Relaxed surfaces of CaAl2O4 (P21/m)

Miller indices refer to the conventional cell with roughly a = 5.6 Å, b = 3.8 Å, c = 7.1 Å, beta = 101.2°. A slab's termination, or an adsorbate's site, needn't be the most stable one. Unless it was free, the lattice is the bulk crystal's, which may come from another functional.

A (010) slab with H2O added as an adsorbate (Al8Ca4H2O17), relaxed in r2SCAN with the first 14 atoms held:
31
Lattice="5.5594 0 0 -1.3938 6.9127 0 0 0 20.6624" pbc="T T F"
O 4.858 2.096 6.223
Ca 3.467 4.02 6.217
O 3.465 6.491 6.214
O 0.701 6.56 6.223
Al 0.698 0.834 6.305
O 2.074 2.147 6.263
Al 3.457 0.899 6.433
Ca 0.696 2.989 8.104
O -0.735 4.832 8.062
O 2.132 4.813 8.069
Al 0.705 6.053 8.068
Al 3.467 6.152 8.112
O 3.485 0.519 8.213
O 0.679 0.564 8.164
O 0.682 6.397 9.951
O 3.482 6.352 10.001
Al 0.697 0.776 10.056
Al 3.462 0.863 10.071
O 2.04 2.096 10.093
O 4.897 2.074 10.101
Ca 3.482 3.919 10.056
Al 0.692 5.998 11.723
O 0.702 0.403 11.944
O 2.096 4.805 11.884
Al 3.473 6.078 11.855
O 3.464 0.369 11.95
O -0.707 4.798 11.959
Ca 0.772 2.87 12.063
H 3.086 1.616 12.875
H 3.203 3.191 13.153
O 2.691 2.402 13.374

A (010) slab with H2O added as an adsorbate (Al8Ca4H2O17), relaxed in r2SCAN with the first 14 atoms held:
31
Lattice="5.5594 0 0 -1.3938 6.9127 0 0 0 20.6624" pbc="T T F"
O 4.858 2.096 6.223
Ca 3.467 4.02 6.217
O 3.465 6.491 6.214
O 0.701 6.56 6.223
Al 0.698 0.834 6.305
O 2.074 2.147 6.263
Al 3.457 0.899 6.433
Ca 0.696 2.989 8.104
O -0.735 4.832 8.062
O 2.132 4.813 8.069
Al 0.705 6.053 8.068
Al 3.467 6.152 8.112
O 3.485 0.519 8.213
O 0.679 0.564 8.164
O 0.683 6.4 9.945
O 3.476 6.353 10.002
Al 0.694 0.773 10.062
Al 3.463 0.86 10.073
O 2.043 2.091 10.112
O 4.899 2.068 10.105
Ca 3.489 3.909 10.068
Al 0.691 5.975 11.701
O 0.696 0.386 11.949
O -0.694 4.79 11.925
O 2.094 4.789 11.867
Al 3.474 6.053 11.851
O 3.454 0.353 11.966
Ca 0.779 2.877 12.062
H 2.945 1.421 12.965
O 2.53 2.134 13.573
H 2.313 1.658 14.378
